Relaxed point defects in Ni2Cu (I4/mmm)

Each is one defect in a periodic cell, named by the atoms that it adds and removes. Nearby atoms may have rearranged, and its site needn't be the most stable one. Unless it was free, the lattice is the bulk crystal's, which may come from another functional.

One interstitial C atom (CCu18Ni36, net moment 3 μB), relaxed in r2SCAN with the lattice free:
55
Lattice="0 -7.4623 0 -7.4623 0 0 0 0 -10.6182" pbc="T T T"
Cu -4.967 -7.446 -10.617
Cu -2.495 -7.446 -10.617
Cu 0 -7.433 -10.6
Cu -4.967 -4.974 -10.617
Cu -2.495 -4.974 -10.617
Cu 0 -4.987 -10.6
Cu -4.954 -2.479 -10.6
Cu -2.509 -2.479 -10.6
Cu 0 -2.479 -10.513
Ni -6.214 -6.21 -8.801
Ni -3.731 -6.21 -8.808
Ni -1.249 -6.21 -8.801
Ni -6.211 -3.73 -8.789
Ni -3.731 -3.728 -8.801
Ni -1.251 -3.73 -8.789
Ni -6.211 -1.228 -8.789
Ni -3.731 -1.23 -8.801
Ni -1.251 -1.228 -8.789
Ni 0 -7.451 -7.138
Ni -4.97 -7.449 -7.139
Ni -2.493 -7.449 -7.139
Ni -4.97 -4.971 -7.139
Ni -2.493 -4.971 -7.139
Ni 0 -4.969 -7.138
Ni -4.972 -2.479 -7.138
Ni -2.49 -2.479 -7.138
Ni 0 -2.479 -7.128
Cu -6.212 -6.21 -5.34
Cu -3.731 -6.21 -5.333
Cu -1.25 -6.21 -5.34
Cu -6.206 -3.736 -5.341
Cu -3.731 -3.729 -5.34
Cu -1.257 -3.736 -5.341
Cu -6.206 -1.222 -5.341
Cu -3.731 -1.229 -5.34
Cu -1.257 -1.222 -5.341
Ni 0 -2.479 -3.66
Ni -4.968 -7.447 -3.526
Ni -2.495 -7.447 -3.526
Ni 0 -7.414 -3.539
Ni -4.968 -4.974 -3.526
Ni -2.495 -4.974 -3.526
Ni 0 -5.006 -3.539
Ni -4.935 -2.479 -3.539
Ni -2.527 -2.479 -3.539
C 0 -2.479 -1.859
Ni -6.227 -6.21 -1.836
Ni -3.731 -6.21 -1.844
Ni -1.235 -6.21 -1.836
Ni -6.173 -3.769 -1.794
Ni -1.29 -3.769 -1.794
Ni -3.731 -3.714 -1.836
Ni -6.173 -1.189 -1.794
Ni -3.731 -1.244 -1.836
Ni -1.29 -1.189 -1.794
